Relaxed structures from a DFT study of interstitial N at the metastable form of the coincidence interface of tetragonal MoSi2(110) with O-terminated α-quartz SiO2(0001)

They can include metastable forms and reference structures, such as a clean host or a free molecule. Learned potentials proposed many of the starting structures, and made any amorphous part.

A periodic cell (Mo47NO84Si129), relaxed in r2SCAN with the first 48 atoms held:
261
Lattice="13.5521 0 0 6.7438 11.755 0 -0.3492 -0.0214 22.9423" pbc="T T T"
Si 16.511 5.204 0.283
Si 14.201 8.97 0.311
Si 11.928 5.315 0.405
Si 16.348 10.415 0.366
Si 7.39 2.471 0.475
Si 7.372 5.053 0.524
Si 7.349 10.39 0.49
Si 11.913 10.464 0.505
Si 9.685 6.475 0.552
Si 2.932 2.704 0.697
Mo 14.153 3.912 0.733
Mo 16.514 7.814 0.707
Mo 9.684 11.626 0.666
Mo 9.665 3.846 0.772
Si 14.214 6.468 0.814
Mo 7.365 7.794 0.77
Mo 11.899 7.837 0.845
Mo 18.674 11.575 0.752
Mo 14.141 11.664 0.805
Si 5.2 1.276 0.875
Si 9.543 1.252 0.949
Mo 5.162 3.832 0.851
Si 5.188 6.374 0.884
Si 9.77 9.127 0.893
Si 18.676 9.068 0.992
Si 13.552 1.611 1.136
Si 11.629 4.915 20.429
Si 16.412 6.561 20.674
Si 6.897 3.696 20.789
Si 12.889 10.057 20.752
Si 10.749 0.169 20.889
Si 2.037 1.526 20.91
O 11.441 3.391 20.943
Si 7.869 8.209 20.998
O 2.691 5.187 21.535
O 13.506 8.804 21.571
O 2.252 0.127 21.681
O 7.321 2.45 21.734
O 11.479 5.898 21.707
O 16.265 7.817 21.652
O 6.627 4.956 21.784
O 17.121 10.687 21.896
O 12.354 11.065 21.929
O 11.217 1.247 22.045
O 7.086 9.258 22.014
O 1.825 2.641 22.101
O 8.364 7.029 22.054
Si 11.406 2.902 22.54
Mo 1.793 1.877 2.916
Si 8.568 3.196 2.942
Si 10.8 4.494 2.888
Si 15.305 4.521 2.93
Si 13.055 8.447 2.948
Si 8.547 11.03 2.924
Si 13.063 11.013 2.937
Si 17.542 11.026 2.921
Si 8.526 0.544 3.039
Si 4.025 0.556 2.978
Mo 6.284 1.882 3.042
Mo 10.829 1.863 3.015
Si 4.042 3.22 2.997
Si 13.042 3.299 2.958
Si 6.296 4.473 2.959
Mo 4.028 5.824 3.04
Mo 8.55 5.819 2.964
Mo 13.066 5.833 2.989
Si 6.305 7.108 3.005
Si 10.815 7.124 2.973
Si 15.345 7.139 2.951
Si 8.51 8.404 2.967
Mo 6.29 9.722 3.043
Mo 15.319 9.721 3.039
Si 13.067 0.466 3.1
Si 17.526 8.413 3.051
Mo 10.781 9.738 3.051
Si 5.18 1.234 5.228
Si 9.709 1.249 5.235
Si 2.889 2.537 5.229
Si 11.935 2.548 5.247
Mo 9.687 3.847 5.233
Mo 14.197 3.836 5.222
Si 7.437 5.155 5.222
Si 11.935 5.159 5.241
Si 9.657 6.441 5.205
Si 5.143 6.451 5.237
Si 14.172 6.461 5.221
Mo 11.932 7.758 5.242
Si 9.676 9.075 5.246
Si 14.193 9.083 5.237
Si 16.419 10.37 5.248
Mo 9.643 11.703 5.239
Si 0.666 1.248 5.251
Si 7.429 2.541 5.26
Mo 5.158 3.85 5.253
Si 2.893 5.158 5.257
Mo 7.411 7.755 5.256
Mo 16.439 7.764 5.278
Si 5.157 9.071 5.255
Si 7.41 10.359 5.266
Si 11.925 10.37 5.265
Mo 14.174 11.684 5.267
Mo 18.695 11.683 5.27
Si 4.036 0.552 7.489
Si 8.559 0.604 7.494
Si 13.046 0.583 7.518
Mo 1.769 1.888 7.497
Mo 6.289 1.907 7.491
Mo 10.806 1.906 7.489
Si 4.045 3.199 7.497
Si 8.574 3.203 7.545
Si 6.282 4.493 7.51
Si 15.321 4.489 7.544
Mo 4.022 5.815 7.499
Mo 8.553 5.786 7.506
Mo 13.07 5.779 7.498
Si 6.29 7.101 7.52
Si 10.81 7.102 7.455
Si 15.303 7.135 7.51
Si 8.536 8.395 7.505
Si 17.574 8.419 7.528
Mo 6.274 9.699 7.488
Mo 10.771 9.706 7.469
Mo 15.301 9.72 7.547
Si 8.526 11.018 7.52
Si 17.572 11.045 7.526
Si 13.058 3.185 7.566
Si 10.814 4.468 7.567
Si 13.075 8.446 7.555
Si 13.039 11.025 7.561
Mo 5.146 3.85 9.649
Si 5.153 1.229 9.717
Si 0.59 1.26 9.716
Si 2.937 2.448 9.7
Si 7.462 5.104 9.741
Si 9.713 6.435 9.713
Si 14.207 6.469 9.739
Mo 7.443 7.705 9.73
Mo 12.001 7.736 9.664
Mo 16.429 7.835 9.746
Si 7.35 10.308 9.749
Si 16.388 10.462 9.722
Mo 9.585 11.639 9.707
Mo 14.138 11.737 9.675
Mo 18.698 11.724 9.683
Si 9.759 1.273 9.76
Si 7.356 2.537 9.778
Mo 9.714 3.849 9.838
Mo 14.291 3.817 9.817
Si 12.04 5.08 9.805
Si 2.958 5.22 9.773
Si 5.119 6.444 9.772
Si 9.726 9.009 9.752
Si 5.198 9.113 9.778
Si 11.808 10.315 10.121
Mo 14.113 9.156 10.354
Mo 11.937 2.471 10.803
N 12.576 10.049 11.861
Si 8.792 11.375 11.94
Si 6.386 0.002 12.022
O 9.852 3.7 11.951
Si 15.453 3.951 11.969
Si 7.5 6.782 11.971
Si 16.641 8.691 11.978
Si 12.249 8.259 12.124
O 5.15 1.058 12.511
O 3.291 3.183 12.495
O 0.627 0.05 12.622
O 12.348 1.989 12.632
O 8.519 5.831 12.805
O 15.518 9.587 12.78
O 6.144 6.77 12.909
O 17.984 8.862 12.89
O 15.083 5.132 13.026
O 13.425 7.395 12.958
O 9.412 10.375 13.031
O 10.954 8.165 13.124
O 7.484 0.121 13.24
Si 4.347 2.211 13.345
Si 9.243 4.425 13.257
Si 13.229 0.987 13.555
Si 14.155 6.232 13.826
Si 5.383 7.897 13.791
Si 10.264 9.368 13.943
Si 15.081 10.69 13.923
O 5.447 3.17 14.043
O 8.099 3.552 14.066
O 10.436 4.793 14.296
O 3.374 1.453 14.395
O 12.249 0.065 14.459
O 14.266 1.792 14.521
O 6.53 8.825 14.46
O 13.045 5.371 14.624
O 16.393 11.302 14.606
O 11.408 10.247 14.663
O 15.238 6.989 14.77
O 4.399 7.156 14.829
O 9.217 8.667 14.934
Si 6.769 3.358 14.982
O 14.099 9.966 14.98
Si 11.627 5.047 15.348
Si 2.091 1.635 15.371
Si 7.728 8.569 15.53
Si 17.727 11.639 15.451
Si 16.582 6.959 15.675
Si 12.647 10.103 15.691
O 6.523 4.658 15.922
O 6.872 2.062 15.963
O 7.541 7.079 16.062
O 2.263 2.997 16.2
O 2.067 0.31 16.296
O 10.754 1.26 16.266
O 11.812 3.717 16.268
O 11.258 6.327 16.274
O 3.165 5.518 16.378
O 12.42 8.749 16.506
O 17.984 10.396 16.464
O 12.612 11.421 16.607
O 16.464 8.196 16.712
O 7.624 9.677 16.684
Si 7.108 5.793 16.91
Si 6.449 1.062 17.167
Si 11.217 2.514 17.177
Si 2.543 4.255 17.167
Si 11.833 7.461 17.269
Si 8.323 10.955 17.368
Si 17.238 9.386 17.5
O 8.456 5.248 17.61
O 14.682 4.716 17.795
O 7.807 0.708 17.987
O 9.915 3.056 17.978
O 5.964 6.259 17.959
O 5.271 1.696 18.088
O 13.102 6.88 18.074
O 12.367 1.989 18.202
O 10.601 7.975 18.196
O 9.594 10.46 18.249
O 7.152 11.595 18.25
O 3.619 3.79 18.27
O 16.137 10.26 18.319
O 4.816 8.679 18.43
Si 9.243 4.349 18.688
Si 14.058 5.814 18.81
Si 15.225 11.414 19.016
Si 13.126 0.892 19.118
Si 4.428 2.66 19.091
Si 5.448 7.318 19.077
Si 10.238 9.251 19.126
O 10.458 5.213 19.341
O 15.276 6.593 19.513
O 8.139 3.926 19.785
O 13.118 5.015 19.84
O 11.613 9.71 19.826
O 14.03 10.735 19.848
O 12.037 -0.004 19.939
O 9.457 0.52 19.999
O 3.334 1.84 19.974
O 5.511 3.401 20.025
O 4.324 6.59 19.963
O 6.764 7.698 19.955
O 0.645 1.616 20.083
O 9.142 8.813 20.241

A periodic cell (Mo47NO84Si129), relaxed in r2SCAN with the first 48 atoms held:
261
Lattice="13.5521 0 0 6.7438 11.755 0 -0.3492 -0.0214 22.9423" pbc="T T T"
Si 16.511 5.204 0.283
Si 14.201 8.97 0.311
Si 11.928 5.315 0.405
Si 16.348 10.415 0.366
Si 7.39 2.471 0.475
Si 7.372 5.053 0.524
Si 7.349 10.39 0.49
Si 11.913 10.464 0.505
Si 9.685 6.475 0.552
Si 2.932 2.704 0.697
Mo 14.153 3.912 0.733
Mo 16.514 7.814 0.707
Mo 9.684 11.626 0.666
Mo 9.665 3.846 0.772
Si 14.214 6.468 0.814
Mo 7.365 7.794 0.77
Mo 11.899 7.837 0.845
Mo 18.674 11.575 0.752
Mo 14.141 11.664 0.805
Si 5.2 1.276 0.875
Si 9.543 1.252 0.949
Mo 5.162 3.832 0.851
Si 5.188 6.374 0.884
Si 9.77 9.127 0.893
Si 18.676 9.068 0.992
Si 13.552 1.611 1.136
Si 11.629 4.915 20.429
Si 16.412 6.561 20.674
Si 6.897 3.696 20.789
Si 12.889 10.057 20.752
Si 10.749 0.169 20.889
Si 2.037 1.526 20.91
O 11.441 3.391 20.943
Si 7.869 8.209 20.998
O 2.691 5.187 21.535
O 13.506 8.804 21.571
O 2.252 0.127 21.681
O 7.321 2.45 21.734
O 11.479 5.898 21.707
O 16.265 7.817 21.652
O 6.627 4.956 21.784
O 17.121 10.687 21.896
O 12.354 11.065 21.929
O 11.217 1.247 22.045
O 7.086 9.258 22.014
O 1.825 2.641 22.101
O 8.364 7.029 22.054
Si 11.406 2.902 22.54
Mo 1.802 1.879 2.919
Si 8.577 3.203 2.94
Si 10.807 4.5 2.885
Si 15.31 4.526 2.923
Si 15.353 7.143 2.947
Si 13.062 8.45 2.94
Si 8.551 11.032 2.918
Si 13.07 11.016 2.928
Si 17.548 11.031 2.917
Si 8.534 0.55 3.036
Si 4.03 0.56 2.971
Mo 6.291 1.888 3.041
Mo 10.836 1.87 3.018
Si 4.049 3.226 2.994
Si 13.051 3.305 2.955
Si 6.303 4.479 2.955
Mo 4.037 5.829 3.046
Mo 8.556 5.826 2.972
Mo 13.075 5.838 2.994
Si 6.311 7.112 3.006
Si 10.822 7.127 2.971
Si 8.514 8.407 2.963
Si 17.534 8.417 3.05
Mo 6.296 9.724 3.047
Mo 10.787 9.743 3.048
Mo 15.328 9.726 3.044
Si 13.071 0.469 3.098
Si 5.196 1.248 5.214
Si 0.677 1.261 5.239
Si 9.724 1.262 5.231
Si 2.901 2.549 5.213
Si 11.946 2.559 5.245
Mo 14.209 3.848 5.227
Mo 9.699 3.86 5.242
Si 7.449 5.165 5.22
Si 11.948 5.167 5.238
Si 5.155 6.461 5.239
Si 9.667 6.451 5.213
Si 14.182 6.465 5.213
Mo 11.943 7.768 5.25
Si 9.684 9.077 5.226
Si 14.207 9.091 5.222
Si 11.941 10.378 5.24
Si 16.434 10.38 5.238
Mo 9.658 11.709 5.246
Si 7.444 2.555 5.251
Mo 5.175 3.859 5.258
Si 2.906 5.166 5.253
Mo 7.423 7.768 5.271
Mo 16.45 7.776 5.286
Si 5.173 9.085 5.263
Si 7.42 10.37 5.266
Mo 14.192 11.695 5.266
Mo 18.709 11.691 5.273
Si 4.046 0.587 7.457
Si 8.581 0.619 7.482
Si 13.063 0.607 7.508
Mo 1.79 1.91 7.481
Mo 6.326 1.903 7.497
Mo 10.82 1.921 7.496
Si 4.063 3.221 7.486
Si 8.596 3.223 7.544
Si 6.307 4.51 7.51
Si 15.337 4.501 7.536
Mo 4.035 5.828 7.503
Mo 8.567 5.809 7.518
Mo 13.08 5.799 7.516
Si 6.304 7.121 7.537
Si 10.828 7.109 7.465
Si 15.325 7.134 7.493
Si 8.534 8.403 7.527
Si 13.101 8.437 7.51
Si 17.588 8.43 7.519
Mo 6.298 9.719 7.516
Mo 10.813 9.72 7.467
Si 8.557 11.041 7.515
Si 13.062 11.048 7.511
Si 17.59 11.059 7.516
Si 13.072 3.198 7.555
Si 10.828 4.483 7.575
Mo 15.3 9.738 7.559
Si 5.122 1.288 9.647
Mo 5.172 3.87 9.635
Mo 9.672 11.665 9.633
Mo 11.968 -0.008 9.669
Si 0.67 1.254 9.692
Si 2.947 2.481 9.684
Si 9.726 6.448 9.726
Si 14.225 6.482 9.719
Mo 12.019 7.791 9.712
Mo 16.419 7.851 9.735
Si 9.759 9.068 9.671
Si 11.903 10.387 9.726
Si 16.408 10.496 9.71
Mo 14.118 11.726 9.728
Si 9.788 1.311 9.761
Si 7.385 2.596 9.767
Mo 14.298 3.82 9.822
Mo 9.723 3.871 9.845
Si 12.042 5.071 9.804
Si 2.987 5.219 9.794
Si 7.463 5.182 9.792
Si 5.144 6.443 9.768
Mo 7.455 7.725 9.824
Si 5.163 9.155 9.754
Si 7.405 10.482 9.781
Mo 14.201 9.144 10.423
Mo 12.032 2.405 10.763
Si 6.609 0.546 11.917
N 7.758 8.45 11.935
O 9.742 3.747 11.968
Si 15.424 3.849 11.982
Si 16.595 8.672 11.97
Si 7.979 10.124 12.017
Si 12.183 7.622 12.073
Si 7.413 6.834 12.17
O 5.219 1.228 12.47
O 12.447 1.691 12.521
O 3.271 3.102 12.474
O 15.379 9.602 12.658
O 9.498 10.376 12.66
O 8.452 5.866 12.948
O 5.965 6.675 12.945
O 7.006 11.106 12.892
O 13.325 6.892 12.963
O 17.852 8.834 12.991
O 11.075 8.168 13.12
O 15.105 4.864 13.209
O 7.44 0.193 13.271
Si 9.188 4.443 13.295
Si 4.355 2.277 13.386
Si 13.196 0.689 13.561
Si 10.238 9.415 13.742
Si 5.257 7.82 13.848
Si 14.999 10.678 13.864
Si 14.138 5.923 13.971
O 5.437 3.269 14.054
O 8.092 3.527 14.127
O 0.849 1.513 14.294
O 10.434 4.787 14.289
O 3.503 1.478 14.493
O 11.341 10.309 14.518
O 6.386 8.71 14.586
O 16.324 11.223 14.569
O 12.145 0.162 14.665
O 9.105 8.795 14.704
O 13.06 5.092 14.819
O 15.124 6.87 14.838
O 4.271 7.076 14.868
O 13.989 9.914 14.854
Si 6.745 3.377 15.022
Si 2.107 1.522 15.319
Si 11.563 4.907 15.424
Si 7.721 8.534 15.49
Si 17.587 11.563 15.528
Si 12.543 10.079 15.583
Si 16.485 6.841 15.73
O 6.795 2.053 15.969
O 6.522 4.676 15.954
O 7.72 7.029 16.028
O 2.064 2.886 16.181
O 2.087 0.211 16.26
O 11.622 3.54 16.284
O 3.1 5.366 16.343
O 11.247 6.215 16.33
O 12.277 8.699 16.352
O 17.854 10.25 16.434
O 10.512 1.093 16.451
O 12.579 11.371 16.536
O 7.659 9.595 16.691
O 16.372 8.043 16.808
Si 7.169 5.804 16.908
Si 6.419 0.997 17.144
Si 2.465 4.121 17.147
Si 11.831 7.421 17.234
Si 11.093 2.37 17.261
Si 8.339 10.89 17.361
Si 17.154 9.276 17.527
O 8.485 5.193 17.607
O 14.659 4.661 17.831
O 7.795 0.632 17.928
O 6.021 6.316 17.928
O 13.164 6.908 17.992
O 5.27 1.584 18.125
O 9.866 2.969 18.121
O 12.331 1.883 18.194
O 3.595 3.645 18.19
O 10.637 7.937 18.207
O 9.62 10.419 18.238
O 7.172 11.537 18.246
O 16.076 10.176 18.339
O 4.778 8.65 18.45
Si 9.249 4.333 18.725
Si 14.066 5.825 18.79
Si 15.217 11.385 19.001
Si 13.139 0.83 19.12
Si 4.441 2.602 19.084
Si 5.45 7.308 19.083
Si 10.256 9.216 19.125
O 10.471 5.212 19.331
O 15.285 6.592 19.5
O 8.151 3.976 19.834
O 13.104 5.065 19.825
O 11.623 9.693 19.823
O 14.02 10.762 19.865
O 9.481 0.496 19.952
O 0.663 1.599 20.05
O 3.36 1.827 20.012
O 5.535 3.398 19.968
O 4.329 6.553 19.952
O 6.754 7.702 19.967
O 18.806 11.71 19.975
O 9.147 8.79 20.23

A periodic cell (Mo47NO84Si129), relaxed in r2SCAN with the first 48 atoms held:
261
Lattice="13.5521 0 0 6.7438 11.755 0 -0.3492 -0.0214 22.9423" pbc="T T T"
Si 16.511 5.204 0.283
Si 14.201 8.97 0.311
Si 11.928 5.315 0.405
Si 16.348 10.415 0.366
Si 7.39 2.471 0.475
Si 7.372 5.053 0.524
Si 7.349 10.39 0.49
Si 11.913 10.464 0.505
Si 9.685 6.475 0.552
Si 2.932 2.704 0.697
Mo 14.153 3.912 0.733
Mo 16.514 7.814 0.707
Mo 9.684 11.626 0.666
Mo 9.665 3.846 0.772
Si 14.214 6.468 0.814
Mo 7.365 7.794 0.77
Mo 11.899 7.837 0.845
Mo 18.674 11.575 0.752
Mo 14.141 11.664 0.805
Si 5.2 1.276 0.875
Si 9.543 1.252 0.949
Mo 5.162 3.832 0.851
Si 5.188 6.374 0.884
Si 9.77 9.127 0.893
Si 18.676 9.068 0.992
Si 13.552 1.611 1.136
Si 11.629 4.915 20.429
Si 16.412 6.561 20.674
Si 6.897 3.696 20.789
Si 12.889 10.057 20.752
Si 10.749 0.169 20.889
Si 2.037 1.526 20.91
O 11.441 3.391 20.943
Si 7.869 8.209 20.998
O 2.691 5.187 21.535
O 13.506 8.804 21.571
O 2.252 0.127 21.681
O 7.321 2.45 21.734
O 11.479 5.898 21.707
O 16.265 7.817 21.652
O 6.627 4.956 21.784
O 17.121 10.687 21.896
O 12.354 11.065 21.929
O 11.217 1.247 22.045
O 7.086 9.258 22.014
O 1.825 2.641 22.101
O 8.364 7.029 22.054
Si 11.406 2.902 22.54
Mo 1.789 1.878 2.918
Si 8.562 3.199 2.942
Si 10.793 4.497 2.89
Si 15.296 4.522 2.928
Si 15.337 7.139 2.949
Si 13.046 8.447 2.948
Si 8.541 11.032 2.917
Si 13.056 11.013 2.932
Si 17.533 11.029 2.914
Si 8.519 0.547 3.037
Si 4.019 0.556 2.97
Mo 6.277 1.883 3.047
Mo 10.819 1.868 3.021
Si 4.037 3.222 2.996
Si 13.036 3.301 2.957
Si 6.29 4.474 2.959
Mo 4.021 5.824 3.042
Mo 8.543 5.82 2.971
Mo 13.06 5.834 2.994
Si 6.299 7.109 3.005
Si 10.809 7.124 2.975
Si 8.503 8.404 2.959
Si 17.515 8.412 3.041
Mo 6.284 9.722 3.038
Mo 15.309 9.722 3.044
Si 13.057 0.467 3.093
Mo 10.776 9.74 3.053
Si 5.17 1.239 5.221
Si 0.653 1.256 5.238
Si 9.696 1.257 5.232
Si 2.88 2.542 5.227
Mo 14.186 3.842 5.231
Mo 9.675 3.853 5.248
Si 7.424 5.158 5.218
Si 11.925 5.163 5.245
Si 5.127 6.449 5.232
Si 9.644 6.445 5.219
Si 14.159 6.46 5.222
Si 5.137 9.073 5.225
Si 9.662 9.07 5.223
Si 14.18 9.084 5.229
Si 7.397 10.364 5.248
Si 16.406 10.374 5.236
Mo 9.632 11.705 5.238
Si 7.417 2.546 5.262
Si 11.923 2.555 5.251
Mo 5.151 3.848 5.263
Si 2.882 5.159 5.256
Mo 7.4 7.759 5.259
Mo 11.918 7.756 5.256
Mo 16.422 7.766 5.281
Si 11.908 10.367 5.278
Mo 14.165 11.687 5.273
Mo 18.678 11.691 5.26
Mo 6.235 9.71 7.436
Si 4.005 0.564 7.474
Si 8.546 0.61 7.489
Si 13.032 0.6 7.495
Mo 1.753 1.898 7.49
Mo 6.287 1.888 7.52
Mo 10.789 1.917 7.505
Si 4.028 3.207 7.509
Si 8.56 3.214 7.549
Si 6.272 4.493 7.521
Si 15.308 4.493 7.546
Mo 4.009 5.817 7.506
Mo 8.53 5.8 7.516
Mo 13.052 5.796 7.527
Si 6.26 7.113 7.489
Si 10.798 7.12 7.479
Si 15.297 7.133 7.502
Si 8.527 8.411 7.533
Si 13.062 8.432 7.55
Si 17.555 8.424 7.517
Mo 10.783 9.711 7.48
Si 8.535 11.015 7.472
Si 13.022 11.03 7.519
Si 17.551 11.052 7.502
Si 13.042 3.195 7.57
Si 10.796 4.479 7.582
Mo 15.269 9.73 7.563
Si 7.282 10.409 9.541
Si 5.065 1.238 9.678
Si 0.622 1.253 9.723
Si 2.895 2.398 9.722
Mo 5.136 3.845 9.655
Si 9.679 6.44 9.682
Si 14.198 6.486 9.729
Mo 7.416 7.775 9.701
Mo 16.405 7.851 9.747
Si 11.813 10.364 9.749
Si 16.39 10.482 9.701
Mo 9.517 11.575 9.688
Mo 14.074 11.7 9.73
Mo 18.68 11.73 9.651
Si 9.763 1.305 9.776
Si 7.352 2.584 9.784
Mo 14.284 3.821 9.825
Si 12.02 5.072 9.819
Si 2.965 5.224 9.794
Si 7.435 5.177 9.79
Si 5.132 6.452 9.757
Mo 11.957 7.776 9.756
Si 5.18 9.124 9.775
Mo 9.688 3.869 9.853
Si 9.666 8.973 10.101
Mo 14.169 9.152 10.426
Mo 12.01 2.417 10.768
N 8.486 8.77 11.593
Si 6.665 0.566 11.931
Si 8.601 10.601 11.899
O 9.826 3.809 11.975
Si 15.497 3.872 11.952
Si 7.807 7.162 12.045
Si 16.639 8.709 11.979
Si 12.245 7.688 12.112
O 3.361 3.14 12.446
O 5.299 1.252 12.521
O 12.512 1.721 12.506
O 15.448 9.658 12.67
O 7.258 11.229 12.66
O 8.767 6.102 12.823
O 13.436 6.94 12.925
O 6.418 7.159 12.925
O 17.918 8.926 12.974
O 9.783 10.624 13.035
O 7.585 0.288 13.248
O 15.188 4.887 13.18
O 11.278 8.32 13.243
Si 9.327 4.615 13.266
Si 4.44 2.34 13.388
Si 13.339 0.693 13.467
Si 5.416 8.026 13.845
Si 14.273 5.995 13.933
Si 15.088 10.747 13.866
O 5.537 3.346 14.016
Si 10.35 9.442 13.959
O 8.159 3.807 14.119
O 0.936 1.529 14.283
O 10.591 4.886 14.264
O 12.282 0.059 14.521
O 3.595 1.58 14.525
O 9.095 8.681 14.622
O 16.42 11.246 14.597
O 15.322 6.954 14.715
O 6.391 8.979 14.713
O 4.474 7.076 14.758
O 14.027 10.006 14.821
O 13.208 5.222 14.853
Si 6.826 3.505 15.004
O 11.309 10.21 14.984
Si 2.182 1.626 15.32
Si 11.693 5.073 15.422
Si 7.758 8.627 15.52
Si 17.734 11.651 15.466
Si 16.665 6.928 15.636
Si 12.71 10.126 15.762
O 6.929 2.174 15.951
O 6.512 4.753 15.977
O 7.641 7.125 16.044
O 2.11 3.035 16.107
O 10.708 1.29 16.24
O 11.353 6.439 16.232
O 2.178 0.376 16.341
O 11.731 3.764 16.369
O 3.183 5.492 16.357
O 17.98 10.451 16.525
O 16.55 8.192 16.645
O 12.676 8.786 16.636
O 12.77 11.486 16.595
O 7.887 9.682 16.709
Si 7.14 5.887 16.929
Si 2.497 4.238 17.119
Si 6.515 1.156 17.156
Si 11.158 2.509 17.21
Si 11.896 7.533 17.294
Si 8.409 11.03 17.404
Si 17.218 9.404 17.503
O 8.463 5.303 17.645
O 14.664 4.75 17.775
O 5.97 6.383 17.926
O 7.847 0.805 18.018
O 9.854 3.041 18.011
O 5.292 1.728 18.058
O 10.594 8.103 18.087
O 12.313 1.968 18.217
O 3.566 3.724 18.21
O 13.037 6.865 18.199
O 7.132 11.613 18.179
O 16.054 10.25 18.268
O 9.629 10.602 18.384
O 4.763 8.732 18.494
Si 9.237 4.369 18.703
Si 14.051 5.799 18.845
Si 15.207 11.435 19.004
Si 13.119 0.879 19.106
Si 4.425 2.662 19.073
Si 5.426 7.366 19.095
Si 10.237 9.294 19.131
O 10.478 5.222 19.325
O 15.276 6.589 19.516
O 8.145 3.958 19.808
O 11.618 9.669 19.85
O 14 10.767 19.829
O 12.048 -0.018 19.948
O 13.141 4.967 19.875
O 9.468 0.502 19.987
O 3.349 1.846 19.985
O 5.515 3.422 19.993
O 4.32 6.582 19.95
O 6.742 7.717 19.974
O 0.659 1.599 20.056
O 9.137 8.783 20.208
